Relaxed structures from a DFT study of these cases, among others:
- tricarbonyl(trimethylenemethane)ruthenium adsorbed on a full inhibitor layer of acetylacetone (enol) (bound by Hacac + OH* → C5H7O2* + H2O; 2.8 per nm²) on wurtzite CoO(0001) with 5.7 bridging OH per nm² (a model of cobalt's native oxide)
- the reaction Ru(tmm)(CO)3 → C7H5O3Ru* + H* (by C-H scission, and then H2O leaves to the gas; Ru(tmm)(CO)3 = tricarbonyl(trimethylenemethane)ruthenium) at a full inhibitor layer of acetylacetone (enol) (bound by Hacac + OH* → C5H7O2* + H2O; 2.8 per nm²) on wurtzite CoO(0001) with 5.7 bridging OH per nm² (a model of cobalt's native oxide)
- the reaction O-H* + Ru(tmm)(CO)3 → O-Ru(CO)3(tmm·H)* (Ru(tmm)(CO)3 = tricarbonyl(trimethylenemethane)ruthenium) at a full inhibitor layer of acetylacetone (enol) (bound by Hacac + OH* → C5H7O2* + H2O; 2.8 per nm²) on wurtzite CoO(0001) with 5.7 bridging OH per nm² (a model of cobalt's native oxide)
- the reaction Ru(tmm)(CO)3 → Ru(tmm)(CO)2* + CO (Ru(tmm)(CO)3 = tricarbonyl(trimethylenemethane)ruthenium) at a full inhibitor layer of acetylacetone (enol) (bound by Hacac + OH* → C5H7O2* + H2O; 2.8 per nm²) on wurtzite CoO(0001) with 5.7 bridging OH per nm² (a model of cobalt's native oxide)
- the reaction [C5H7O2]* + Ru(tmm)(CO)3 → [C5H7O2]Ru(tmm)(CO)2* + CO (Ru(tmm)(CO)3 = tricarbonyl(trimethylenemethane)ruthenium) at a full inhibitor layer of acetylacetone (enol) (bound by Hacac + OH* → C5H7O2* + H2O; 2.8 per nm²) on wurtzite CoO(0001) with 5.7 bridging OH per nm² (a model of cobalt's native oxide)
- tricarbonyl(trimethylenemethane)ruthenium adsorbed on a full inhibitor layer of acetylacetone (enol) (bound by Hacac + OH* → C5H7O2* + H2O; 2.8 per nm²), less one molecule per cell, on wurtzite CoO(0001) with 5.7 bridging OH per nm² (a model of cobalt's native oxide)
- the reaction Ru(tmm)(CO)3 → C7H5O3Ru* + H* (by C-H scission, and then H2O leaves to the gas; Ru(tmm)(CO)3 = tricarbonyl(trimethylenemethane)ruthenium) at a full inhibitor layer of acetylacetone (enol) (bound by Hacac + OH* → C5H7O2* + H2O; 2.8 per nm²), less one molecule per cell, on wurtzite CoO(0001) with 5.7 bridging OH per nm² (a model of cobalt's native oxide)
- the reaction O-H* + Ru(tmm)(CO)3 → O-Ru(CO)3(tmm·H)* (Ru(tmm)(CO)3 = tricarbonyl(trimethylenemethane)ruthenium) at a full inhibitor layer of acetylacetone (enol) (bound by Hacac + OH* → C5H7O2* + H2O; 2.8 per nm²), less one molecule per cell, on wurtzite CoO(0001) with 5.7 bridging OH per nm² (a model of cobalt's native oxide)

They can include metastable forms and reference structures, such as a clean host or a free molecule. Learned potentials proposed many of the starting structures, and made any amorphous part.

A slab (C27Co48H44O62Ru), relaxed in r2SCAN+rVV10 with the first 40 atoms held:
182
Lattice="12.7368 0 0 -6.3684 11.0304 0 0 0 30" pbc="T T F"
H 1.754 0.906 6
H 8.122 0.905 6.001
H 0.161 3.662 6
H 6.529 3.664 6.001
H -1.429 6.42 6.001
H 4.937 6.42 6
H -3.023 9.176 6.001
H 3.343 9.177 6.001
O 1.616 0.841 6.953
O 7.983 0.842 6.953
O 4.662 0.851 7.036
O 11.029 0.853 7.035
O 0.023 3.599 6.952
O 3.07 3.609 7.035
O 6.391 3.6 6.953
O 9.437 3.61 7.036
O -1.568 6.356 6.953
O 1.477 6.366 7.035
O 4.799 6.357 6.953
O 7.845 6.368 7.035
O -3.161 9.113 6.953
O -0.115 9.124 7.035
O 3.206 9.114 6.953
O 6.253 9.125 7.036
Co -0.131 1.685 7.573
Co 6.237 1.686 7.574
Co -1.722 4.443 7.574
Co 4.645 4.444 7.575
Co -3.314 7.199 7.574
Co 3.053 7.201 7.575
Co -4.906 9.958 7.574
Co 1.461 9.959 7.574
Co 3.227 1.888 7.74
Co 9.595 1.89 7.74
Co 1.635 4.645 7.739
Co 8.002 4.647 7.74
Co 0.044 7.403 7.741
Co 6.411 7.405 7.74
Co -1.549 10.16 7.74
Co 4.818 10.162 7.739
O 6.303 1.805 9.544
O -0.074 1.863 9.517
O -1.657 4.639 9.518
O 4.731 4.562 9.514
O 3.128 7.305 9.539
O -3.185 7.388 9.522
O 1.522 10.091 9.523
O -4.822 10.218 9.5
O 3.215 1.819 9.706
O 9.524 1.837 9.681
O 1.61 4.574 9.703
O 7.896 4.614 9.699
O 0.034 7.304 9.706
O 6.34 7.387 9.68
O -1.53 10.139 9.686
O 4.708 10.112 9.667
Co -3.217 9.271 10.077
Co 7.892 0.889 10.206
Co 1.527 1.016 10.237
Co 6.272 3.623 10.231
Co -0.058 3.69 10.169
Co 4.725 6.381 10.166
Co -1.623 6.463 10.241
Co 3.095 9.154 10.171
Co 6.363 9.274 10.237
Co 11.128 0.928 10.326
Co 9.521 3.689 10.269
Co 7.969 6.495 10.272
Co 3.209 3.656 10.398
Co 1.608 6.395 10.429
Co 0.004 9.151 10.373
Co 4.775 0.916 10.48
O -3.257 9.39 11.98
O 7.972 0.806 12.123
O -0.158 3.742 12.096
O 4.85 6.269 12.091
O 3.087 9.06 12.095
O 1.449 1.174 12.17
O 6.274 3.544 12.176
O -1.604 6.501 12.241
O 7.982 6.59 12.248
O 6.38 9.338 12.192
O 11.132 0.83 12.265
O 3.254 3.676 12.342
O 9.439 3.652 12.25
O -0.029 9.007 12.315
O 1.638 6.338 12.439
O 4.746 0.88 12.459
Co -1.748 4.669 12.474
Co 7.837 4.65 12.632
Co -4.788 10.337 12.623
Co 6.271 7.455 12.668
Co -3.15 7.618 12.724
Co 3.313 7.274 12.784
Co 6.434 1.743 12.917
Co 1.54 4.441 12.899
Co 1.557 9.985 12.871
Co 4.658 10.029 12.938
Co 9.493 1.711 12.985
Co -0.182 1.954 13.04
Co 4.843 4.563 13.1
Co -1.622 10.004 13.051
Co 3.057 1.857 13.167
Co 0.025 7.225 13.189
O 4.786 8.178 13.954
O 1.036 3.101 14.218
O 2.417 0.032 14.291
O 7.977 2.288 14.307
O 6.811 5.005 14.256
O -2.389 8.593 14.257
O 3.059 10.571 14.305
O 0.22 10.719 14.319
O 10.882 2.249 14.444
H 8.686 6.985 14.704
H -1.802 8.047 14.806
O 4.169 5.22 14.868
H 4.979 8.015 14.882
O 3.733 2.321 15.037
H 1.5 2.907 15.035
C 7.03 5.79 15.24
C 0.087 7.393 15.18
H 6.89 9.559 15.214
H 9.122 5.416 15.376
H 0.124 8.468 15.385
C 8.122 2.553 15.549
C 8.419 6.248 15.472
C -4.302 11 15.519
C 2.894 10.5 15.575
C 0.402 10.68 15.586
C 10.63 2.381 15.691
H 6.005 2.799 15.734
H 0.041 4.732 15.735
C 4.644 5.889 15.834
H -4.348 8.946 15.895
C -5.054 9.779 15.938
H 4.983 10.728 15.946
C 5.994 6.198 16.068
H -1.522 9.94 16.092
H 5.038 0.631 16.237
H -0.091 1.855 16.204
C 3.271 2.029 16.18
C 9.352 2.587 16.213
C 1.654 10.595 16.204
C 0.62 6.731 16.304
H 3.059 7.208 16.284
C 2.407 0.949 16.449
C 6.892 2.786 16.367
H 8.534 6.733 16.436
C 4.113 10.267 16.413
C -0.829 10.716 16.424
H 4.304 9.192 16.483
C 0.413 5.332 16.559
C -0.972 2.289 16.67
C 3.657 6.453 16.798
H 6.97 3.734 16.903
H 6.238 6.793 16.939
H -5.468 9.858 16.942
H -0.719 3.286 17.035
H 4.273 3.722 17.037
H 6.798 2.005 17.124
H 2.962 5.676 17.1
H 1.082 4.813 17.239
H 9.294 2.714 17.284
H 1.661 10.576 17.286
C 3.712 2.853 17.363
H 3.985 10.644 17.426
H 2.087 0.807 17.473
H 11.474 1.699 17.54
C 0.893 7.465 17.525
H 0.933 8.544 17.468
H -0.629 10.612 17.49
Ru -1.071 6.573 17.65
H 4.127 6.896 17.676
C -2.647 5.486 17.788
H 4.341 2.247 18.02
H 2.848 3.163 17.955
C -2.091 8.121 18.139
O 9.182 4.904 18.192
H 1.577 7.029 18.244
O -2.731 9.006 18.496
C -0.58 6.031 19.362
O -0.253 5.736 20.423

A slab (C27Co48H46O63Ru), relaxed in r2SCAN+rVV10 with the first 40 atoms held:
185
Lattice="12.7368 0 0 -6.3684 11.0304 0 0 0 30" pbc="T T F"
H 1.754 0.906 6
H 8.122 0.905 6.001
H 0.161 3.662 6
H 6.529 3.664 6.001
H -1.429 6.42 6.001
H 4.937 6.42 6
H -3.023 9.176 6.001
H 3.343 9.177 6.001
O 1.616 0.841 6.953
O 7.983 0.842 6.953
O 4.662 0.851 7.036
O 11.029 0.853 7.035
O 0.023 3.599 6.952
O 3.07 3.609 7.035
O 6.391 3.6 6.953
O 9.437 3.61 7.036
O -1.568 6.356 6.953
O 1.477 6.366 7.035
O 4.799 6.357 6.953
O 7.845 6.368 7.035
O -3.161 9.113 6.953
O -0.115 9.124 7.035
O 3.206 9.114 6.953
O 6.253 9.125 7.036
Co -0.131 1.685 7.573
Co 6.237 1.686 7.574
Co -1.722 4.443 7.574
Co 4.645 4.444 7.575
Co -3.314 7.199 7.574
Co 3.053 7.201 7.575
Co -4.906 9.958 7.574
Co 1.461 9.959 7.574
Co 3.227 1.888 7.74
Co 9.595 1.89 7.74
Co 1.635 4.645 7.739
Co 8.002 4.647 7.74
Co 0.044 7.403 7.741
Co 6.411 7.405 7.74
Co -1.549 10.16 7.74
Co 4.818 10.162 7.739
O 6.341 1.782 9.547
O -0.049 1.91 9.521
O -1.722 4.597 9.536
O 4.725 4.584 9.518
O -3.214 7.357 9.528
O 3.132 7.359 9.53
O 1.587 10.089 9.519
O -4.819 10.183 9.499
O 3.264 1.808 9.683
O 9.505 1.867 9.698
O 1.572 4.544 9.691
O 7.913 4.625 9.7
O 0 7.268 9.7
O 6.365 7.383 9.684
O -1.563 10.136 9.675
O 4.707 10.132 9.674
Co 1.563 1.001 10.13
Co -3.222 9.224 10.087
Co 6.296 3.63 10.164
Co -0.123 3.74 10.234
Co -1.672 6.4 10.244
Co 4.716 6.429 10.164
Co 6.343 9.265 10.243
Co 7.924 0.864 10.26
Co 11.128 0.961 10.29
Co 3.186 3.646 10.332
Co 1.643 6.378 10.348
Co 7.96 6.478 10.347
Co 0.023 9.174 10.25
Co 3.123 9.162 10.295
Co 9.488 3.694 10.412
Co 4.81 0.907 10.467
O -3.233 9.288 11.997
O 1.595 1.087 12.068
O 6.311 3.515 12.108
O 4.762 6.365 12.067
O 8.008 0.702 12.187
O 11.195 0.954 12.233
O -0.24 3.925 12.165
O -1.677 6.431 12.225
O 0.011 9.042 12.181
O 3.187 9.107 12.216
O 6.356 9.327 12.196
O 3.162 3.559 12.273
O 7.954 6.56 12.343
O 9.391 3.723 12.382
O 1.711 6.301 12.365
O 4.787 0.842 12.454
Co 0.063 7.179 12.489
Co 0.007 2.024 12.61
Co -4.768 10.259 12.561
Co 6.241 7.44 12.728
Co 6.484 1.719 12.825
Co 4.764 4.515 12.808
Co 7.772 4.653 12.792
Co -3.173 7.543 12.826
Co 9.539 1.775 13.03
Co 1.535 4.424 13.005
Co -1.579 9.944 12.975
Co 1.619 9.947 13.047
Co 4.703 10.126 12.967
Co 3.139 1.783 13.141
Co 3.32 7.309 13.134
Co -1.774 4.71 13.155
O 4.978 8.185 14.122
O 0.794 2.966 14.24
O 6.261 5.104 14.168
O 3.449 5.27 14.25
O -2.197 8.513 14.25
O -3.96 10.987 14.248
O 9.884 0.059 14.395
O 7.894 2.145 14.366
O 0.084 10.434 14.395
H -0.875 2.727 14.581
O 10.871 2.657 14.553
O 2.061 8.413 14.561
H -1.472 8.028 14.661
H 1.323 2.491 14.889
H 10.578 3.543 14.922
O 3.506 2.304 15.138
H -2.222 6.375 15.086
H 5.054 7.984 15.058
H 6.962 9.284 15.068
C -1.83 5.358 15.193
C 6.15 5.449 15.395
C -4.383 10.853 15.446
C 3.668 5.315 15.506
C 9.928 0.415 15.627
C 7.894 1.856 15.618
C -0.041 10.13 15.632
H 7.75 6.78 15.702
H -4.188 8.793 15.658
H 4.748 0.475 15.835
H 5.862 2.458 15.813
C 1.943 8.666 15.807
C -4.987 9.532 15.787
H 8.206 5.102 15.856
H 1.746 5.994 16.015
H 11.959 0.714 16.071
H 1.959 4.28 16.129
C 4.934 5.491 16.079
C 7.409 5.813 16.088
H 5.103 10.06 16.133
C 3.051 1.892 16.25
C -0.814 5.348 16.188
H -2.032 9.846 16.233
C 8.913 1.143 16.253
C 2.449 5.229 16.344
C 0.876 9.375 16.35
C -1.26 10.614 16.333
C 11.156 0.039 16.391
C 2.171 0.803 16.419
C 6.76 2.396 16.429
H 3.733 7.576 16.367
H -0.777 3.185 16.59
H -0.897 7.495 16.594
H 6.997 3.406 16.767
C 2.98 8.223 16.802
H -5.37 9.483 16.805
C -0.509 4.162 16.966
C -0.582 6.535 16.983
H 4.978 5.655 17.148
H 7.282 5.892 17.165
H 3.463 9.107 17.217
H 8.924 1.168 17.333
H 6.576 1.796 17.318
H 4.181 3.389 17.31
H 1.839 0.584 17.425
H 2.634 5.322 17.413
H 0.78 9.379 17.428
H -1.088 10.791 17.395
H 11.035 0.144 17.469
C 3.546 2.534 17.521
H 0.364 4.18 17.606
H 0.296 6.577 17.619
H 2.508 7.709 17.64
Ru -2.159 5.313 17.835
H 4.121 1.797 18.088
C -3.275 6.842 18.144
H 2.707 2.833 18.153
C 9.339 3.932 18.339
O -3.817 7.823 18.395
O 8.639 3.161 18.826
C -1.371 5.356 19.531
O -0.841 5.388 20.549

A slab (C22Co48H40O62Ru), relaxed in r2SCAN+rVV10 with the first 40 atoms held:
173
Lattice="12.7368 0 0 -6.3684 11.0304 0 0 0 27.5" pbc="T T F"
H 1.754 0.906 6
H 8.122 0.905 6.001
H 0.161 3.662 6
H 6.529 3.664 6.001
H -1.429 6.42 6.001
H 4.937 6.42 6
H -3.023 9.176 6.001
H 3.343 9.177 6.001
O 1.616 0.841 6.953
O 7.983 0.842 6.953
O 4.662 0.851 7.036
O 11.029 0.853 7.035
O 0.023 3.599 6.952
O 3.07 3.609 7.035
O 6.391 3.6 6.953
O 9.437 3.61 7.036
O -1.568 6.356 6.953
O 1.477 6.366 7.035
O 4.799 6.357 6.953
O 7.845 6.368 7.035
O -3.161 9.113 6.953
O -0.115 9.124 7.035
O 3.206 9.114 6.953
O 6.253 9.125 7.036
Co -0.131 1.685 7.573
Co 6.237 1.686 7.574
Co -1.722 4.443 7.574
Co 4.645 4.444 7.574
Co -3.314 7.199 7.574
Co 3.053 7.201 7.574
Co -4.906 9.958 7.574
Co 1.461 9.959 7.574
Co 3.227 1.888 7.74
Co 9.595 1.89 7.74
Co 1.635 4.645 7.739
Co 8.002 4.647 7.74
Co 0.044 7.403 7.741
Co 6.411 7.405 7.739
Co -1.549 10.16 7.74
Co 4.818 10.162 7.739
O 6.355 1.815 9.544
O -0.083 1.904 9.51
O -1.684 4.621 9.517
O 4.736 4.564 9.518
O 3.143 7.337 9.538
O -3.267 7.407 9.514
O 1.545 10.107 9.52
O -4.844 10.18 9.503
O 3.252 1.768 9.689
O 9.545 1.884 9.701
O 1.608 4.552 9.696
O 7.914 4.643 9.704
O 0.04 7.259 9.685
O 6.332 7.407 9.695
O -1.563 10.073 9.681
O 4.727 10.159 9.691
Co 1.512 0.995 10.13
Co -1.682 6.461 10.141
Co 7.948 0.898 10.219
Co -0.094 3.729 10.205
Co 6.308 3.652 10.211
Co 4.728 6.394 10.172
Co 3.118 9.183 10.196
Co -3.263 9.251 10.152
Co 3.204 3.622 10.326
Co 7.935 6.501 10.349
Co 0.024 9.123 10.29
Co 6.349 9.279 10.315
Co 4.838 0.863 10.389
Co 11.142 0.979 10.379
Co 9.518 3.728 10.38
Co 1.636 6.379 10.396
O 1.452 1.119 12.045
O 8.084 0.786 12.15
O -0.161 3.821 12.125
O 4.834 6.24 12.101
O -1.787 6.527 12.058
O 3.14 9.118 12.131
O -3.302 9.363 12.068
O 6.333 3.565 12.162
O 0.053 8.954 12.231
O 11.178 0.975 12.341
O 3.257 3.495 12.279
O 9.454 3.796 12.339
O 7.897 6.593 12.345
O 6.384 9.367 12.281
O 4.933 0.738 12.387
O 1.727 6.282 12.401
Co 3.208 1.628 12.806
Co 6.52 1.75 12.796
Co 7.828 4.69 12.817
Co -0.034 7.093 12.812
Co 3.331 7.309 12.772
Co 6.205 7.473 12.754
Co -3.226 7.57 12.818
Co -4.783 10.375 12.802
Co -0.031 2.032 12.925
Co 1.592 4.367 12.928
Co -1.674 4.772 12.916
Co -1.559 9.845 12.944
Co 1.582 10.005 12.915
Co 4.682 10.126 12.946
Co 9.514 1.836 13.041
Co 4.804 4.479 12.983
O 4.724 8.139 14.031
O 2.603 0.364 14.232
O 7.78 2.224 14.308
O 1.02 3.049 14.313
O -0.652 5.878 14.28
O -2.282 8.538 14.283
O 3.226 10.728 14.318
O 6.567 5.038 14.367
O 10.536 2.692 14.578
O 0.488 10.096 14.593
O 3.802 4.802 14.677
H -3.132 10.847 14.713
H 1.727 2.564 14.755
H -0.02 5.391 14.822
H -1.664 7.991 14.783
H 4.819 7.838 14.941
O 7.487 9.042 15.279
H 8.415 6.609 15.361
C 6.522 5.635 15.495
C 7.772 2.372 15.58
C 3.238 10.523 15.582
C 4.039 5.467 15.731
H 11.538 0.38 15.757
C 10.195 2.944 15.772
C 0.828 9.925 15.806
H 5.76 2.977 15.895
H 2.269 6.61 15.949
H 6.019 1.242 15.954
C 7.827 6.053 16.098
C 5.316 5.87 16.174
H 5.088 9.719 16.243
C 6.445 2.202 16.253
C 8.912 2.709 16.31
H -0.507 3.345 16.27
H 8.393 5.149 16.342
C -4.889 9.474 16.276
C 2.117 10.136 16.318
C 4.556 10.673 16.28
H 3.347 1.043 16.449
H -1.221 9.792 16.414
C 2.826 5.863 16.527
H 0.945 1.43 16.642
C -1.501 3.584 16.648
H -1.627 4.671 16.585
H 2.172 4.996 16.644
H -0.274 8.339 16.693
C -0.244 9.434 16.738
H 7.7 6.654 16.997
H 5.373 6.383 17.126
H 6.512 2.256 17.339
H 4.435 10.956 17.325
H 8.789 2.862 17.375
H 2.257 9.984 17.381
C 3.37 0.765 17.497
H 3.073 6.285 17.5
C 1.004 1.164 17.691
H -1.609 3.296 17.694
H -0.055 9.716 17.774
H 4.345 0.626 17.948
Ru -4.472 10.167 18.012
C 2.281 1.16 18.332
H 0.119 1.355 18.287
C -3.204 8.814 18.486
O -2.438 8.013 18.776
C 6.743 9.359 18.822
O 5.815 8.894 19.311
C 2.301 0.614 19.654
H 3.256 0.475 20.146
H 1.451 0.784 20.303

A slab (C22Co48H40O62Ru), relaxed in r2SCAN+rVV10 with the first 40 atoms held:
173
Lattice="12.7368 0 0 -6.3684 11.0304 0 0 0 27.5" pbc="T T F"
H 1.754 0.906 6
H 8.122 0.905 6.001
H 0.161 3.662 6
H 6.529 3.664 6.001
H -1.429 6.42 6.001
H 4.937 6.42 6
H -3.023 9.176 6.001
H 3.343 9.177 6.001
O 1.616 0.841 6.953
O 7.983 0.842 6.953
O 4.662 0.851 7.036
O 11.029 0.853 7.035
O 0.023 3.599 6.952
O 3.07 3.609 7.035
O 6.391 3.6 6.953
O 9.437 3.61 7.036
O -1.568 6.356 6.953
O 1.477 6.366 7.035
O 4.799 6.357 6.953
O 7.845 6.368 7.035
O -3.161 9.113 6.953
O -0.115 9.124 7.035
O 3.206 9.114 6.953
O 6.253 9.125 7.036
Co -0.131 1.685 7.573
Co 6.237 1.686 7.574
Co -1.722 4.443 7.574
Co 4.645 4.444 7.574
Co -3.314 7.199 7.574
Co 3.053 7.201 7.574
Co -4.906 9.958 7.574
Co 1.461 9.959 7.574
Co 3.227 1.888 7.74
Co 9.595 1.89 7.74
Co 1.635 4.645 7.739
Co 8.002 4.647 7.74
Co 0.044 7.403 7.741
Co 6.411 7.405 7.739
Co -1.549 10.16 7.74
Co 4.818 10.162 7.739
O 6.357 1.806 9.544
O -0.072 1.913 9.508
O -1.681 4.624 9.517
O 4.736 4.563 9.516
O 3.142 7.336 9.537
O -3.268 7.401 9.516
O 1.544 10.102 9.521
O -4.845 10.181 9.502
O 3.252 1.764 9.688
O 9.538 1.884 9.7
O 1.61 4.557 9.695
O 7.913 4.644 9.703
O 0.039 7.263 9.688
O 6.337 7.404 9.695
O -1.567 10.069 9.683
O 4.731 10.154 9.69
Co 1.514 0.993 10.138
Co -1.68 6.463 10.148
Co -3.268 9.246 10.149
Co 7.948 0.89 10.226
Co 6.309 3.648 10.2
Co -0.09 3.736 10.211
Co 4.73 6.395 10.166
Co 3.119 9.18 10.194
Co 3.202 3.62 10.319
Co 0.023 9.124 10.3
Co 6.354 9.274 10.318
Co 4.838 0.862 10.389
Co 11.148 0.982 10.356
Co 9.519 3.731 10.374
Co 1.635 6.381 10.403
Co 7.936 6.498 10.359
O 1.451 1.101 12.053
O 6.332 3.548 12.147
O -0.149 3.833 12.131
O 4.836 6.242 12.091
O -1.785 6.534 12.068
O 3.148 9.117 12.13
O -3.32 9.343 12.065
O 8.092 0.768 12.161
O 0.045 8.97 12.244
O 11.188 0.982 12.311
O 3.253 3.48 12.269
O 9.457 3.802 12.332
O 6.394 9.354 12.285
O 4.93 0.735 12.391
O 1.723 6.288 12.407
O 7.897 6.577 12.359
Co 3.201 1.621 12.824
Co 6.527 1.739 12.787
Co 7.819 4.672 12.82
Co -0.033 7.101 12.823
Co 3.335 7.307 12.778
Co 6.207 7.464 12.766
Co -3.23 7.56 12.838
Co -4.781 10.364 12.827
Co -0.027 2.038 12.917
Co -1.668 4.774 12.923
Co -1.587 9.845 12.917
Co 1.596 9.993 12.935
Co 4.694 10.131 12.908
Co 9.531 1.845 13.016
Co 1.607 4.369 12.954
Co 4.797 4.47 12.959
O 4.728 8.128 14.037
O 2.596 0.356 14.249
O 7.802 2.25 14.289
O 1.023 3.033 14.313
O 6.495 5.012 14.336
O -0.65 5.88 14.292
O -2.29 8.56 14.294
O 3.301 10.754 14.32
O 10.56 2.696 14.55
O 3.707 4.872 14.592
O 0.641 9.928 14.677
H 1.695 2.517 14.775
H -0.015 5.386 14.824
H -1.656 8.028 14.791
H -3.135 10.873 14.76
H 4.815 7.861 14.957
H 8.35 6.492 15.439
O 7.359 9.016 15.384
H 11.816 0.084 15.536
C 6.444 5.545 15.496
C 7.821 2.28 15.569
C 3.393 10.48 15.564
C 3.95 5.466 15.687
C 10.246 2.851 15.767
H 6.089 1.097 15.852
H 2.266 6.719 15.949
C 1.049 9.709 15.86
H 5.812 2.823 16.006
C 7.749 5.896 16.135
C 5.236 5.782 16.17
C 4.713 10.723 16.24
C 6.516 2.02 16.251
C 8.971 2.575 16.304
H -0.445 3.061 16.326
H 8.307 4.975 16.325
C 2.343 9.968 16.329
C -4.914 9.222 16.408
H 2.021 5.061 16.496
C 2.741 5.883 16.476
H -0.062 8.034 16.531
H -1.438 4.494 16.577
H -0.933 9.552 16.621
C -1.423 3.402 16.669
H 5.093 9.796 16.676
C 0.042 9.094 16.788
H 10.946 0.413 17.051
H 7.62 6.441 17.069
H 5.3 6.236 17.151
H 6.609 1.944 17.332
H 8.864 2.636 17.38
H 2.546 9.763 17.373
O 3.937 0.825 17.535
H 2.981 6.201 17.49
H -1.593 3.15 17.717
C -3.048 10.914 17.744
H 0.323 9.17 17.838
O -2.231 7.091 17.871
C -2.932 7.993 17.946
Ru -4.173 9.429 18.164
H 6.035 10.675 18.645
H 6.05 8.219 18.762
C -5.751 10.679 19.16
C 7.003 8.27 19.276
H 0.976 0.615 19.494
H 7.359 7.345 19.714
C -5.349 9.511 19.878
C -4.02 9.547 20.402
H -3.631 10.488 20.77
H -3.615 8.652 20.858

A slab (C22Co48H40O62Ru), relaxed in r2SCAN+rVV10 with the first 40 atoms held:
173
Lattice="12.7368 0 0 -6.3684 11.0304 0 0 0 27.5" pbc="T T F"
H 1.754 0.906 6
H 8.122 0.905 6.001
H 0.161 3.662 6
H 6.529 3.664 6.001
H -1.429 6.42 6.001
H 4.937 6.42 6
H -3.023 9.176 6.001
H 3.343 9.177 6.001
O 1.616 0.841 6.953
O 7.983 0.842 6.953
O 4.662 0.851 7.036
O 11.029 0.853 7.035
O 0.023 3.599 6.952
O 3.07 3.609 7.035
O 6.391 3.6 6.953
O 9.437 3.61 7.036
O -1.568 6.356 6.953
O 1.477 6.366 7.035
O 4.799 6.357 6.953
O 7.845 6.368 7.035
O -3.161 9.113 6.953
O -0.115 9.124 7.035
O 3.206 9.114 6.953
O 6.253 9.125 7.036
Co -0.131 1.685 7.573
Co 6.237 1.686 7.574
Co -1.722 4.443 7.574
Co 4.645 4.444 7.574
Co -3.314 7.199 7.574
Co 3.053 7.201 7.574
Co -4.906 9.958 7.574
Co 1.461 9.959 7.574
Co 3.227 1.888 7.74
Co 9.595 1.89 7.74
Co 1.635 4.645 7.739
Co 8.002 4.647 7.74
Co 0.044 7.403 7.741
Co 6.411 7.405 7.739
Co -1.549 10.16 7.74
Co 4.818 10.162 7.739
O 6.356 1.808 9.544
O -0.08 1.899 9.511
O -1.679 4.613 9.517
O 4.738 4.556 9.518
O 3.145 7.331 9.538
O -3.263 7.399 9.515
O 1.549 10.1 9.519
O -4.84 10.172 9.503
O 3.251 1.761 9.688
O 9.545 1.88 9.7
O 1.608 4.546 9.696
O 7.914 4.638 9.704
O 0.041 7.253 9.685
O 6.335 7.402 9.694
O -1.56 10.068 9.681
O 4.73 10.155 9.691
Co 1.514 0.986 10.132
Co -1.678 6.451 10.143
Co 7.95 0.89 10.217
Co 6.31 3.644 10.21
Co -0.091 3.722 10.213
Co 4.732 6.387 10.167
Co -3.259 9.243 10.152
Co 3.122 9.176 10.195
Co 3.204 3.615 10.323
Co 7.938 6.497 10.35
Co 0.028 9.117 10.289
Co 6.351 9.274 10.318
Co 4.839 0.858 10.389
Co 11.143 0.976 10.379
Co 9.52 3.725 10.379
Co 1.638 6.372 10.397
O 1.451 1.109 12.046
O 8.083 0.779 12.148
O -0.154 3.819 12.133
O 4.833 6.237 12.093
O -1.786 6.516 12.06
O 3.144 9.112 12.13
O -3.298 9.354 12.067
O 6.336 3.559 12.161
O 0.056 8.949 12.23
O 11.177 0.974 12.341
O 3.258 3.485 12.275
O 9.451 3.796 12.336
O 7.896 6.589 12.347
O 6.381 9.36 12.284
O 4.936 0.733 12.388
O 1.725 6.277 12.402
Co 3.208 1.62 12.804
Co 6.523 1.746 12.797
Co 7.824 4.687 12.817
Co -0.034 7.086 12.81
Co 3.331 7.302 12.772
Co 6.203 7.466 12.756
Co -3.225 7.561 12.818
Co -4.782 10.365 12.801
Co -0.03 2.028 12.927
Co 1.598 4.361 12.941
Co -1.674 4.763 12.927
Co -1.558 9.84 12.941
Co 1.585 9.997 12.913
Co 4.682 10.124 12.941
Co 9.512 1.836 13.035
Co 4.802 4.474 12.975
O 4.723 8.123 14.037
O 2.611 0.352 14.229
O 7.788 2.224 14.311
O 1.029 3.032 14.318
O -0.652 5.878 14.285
O -2.275 8.528 14.28
O 3.231 10.724 14.321
O 6.539 5.037 14.359
O 10.547 2.716 14.557
O 3.76 4.827 14.641
O 0.495 10.086 14.593
H -3.125 10.836 14.712
H 1.732 2.538 14.757
H -0.021 5.4 14.835
H -1.66 7.978 14.78
H 4.809 7.813 14.945
O 7.516 9 15.253
H 8.391 6.56 15.402
C 6.485 5.608 15.501
C 7.798 2.333 15.586
C 3.245 10.499 15.583
C 3.997 5.459 15.715
H 11.488 0.447 15.836
C 10.217 2.935 15.762
C 0.836 9.897 15.803
H 5.987 1.261 15.857
H 2.287 6.679 15.994
H 5.839 2.999 16.075
C 7.787 6.003 16.125
H 5.153 9.742 16.108
C 5.276 5.836 16.176
C 6.484 2.138 16.278
C 8.945 2.667 16.309
H -0.484 3.32 16.264
C -4.866 9.421 16.257
C 2.127 10.098 16.314
C 4.564 10.646 16.277
H 8.341 5.092 16.369
H -1.213 9.754 16.413
H 3.342 0.999 16.464
H 2.082 5.014 16.533
C 2.784 5.85 16.513
C -1.478 3.569 16.639
H -1.594 4.657 16.567
H 0.94 1.369 16.67
H -0.264 8.299 16.671
C -0.234 9.393 16.73
H 7.656 6.596 17.03
H 5.331 6.323 17.141
H 6.593 2.025 17.356
H 8.833 2.789 17.379
H 2.268 9.929 17.374
H 4.453 10.793 17.351
C 3.371 0.704 17.507
H 3.024 6.17 17.526
C 1.004 1.086 17.715
H -1.591 3.288 17.686
H -0.043 9.661 17.769
H 4.349 0.566 17.951
Ru -4.457 10.09 18.004
H 0.12 1.262 18.316
C 2.283 1.082 18.352
C -3.184 8.737 18.461
O -2.417 7.932 18.736
C 6.766 9.251 18.802
O 5.844 8.772 19.286
C 2.31 0.516 19.665
H 3.267 0.377 20.152
H 1.462 0.673 20.319
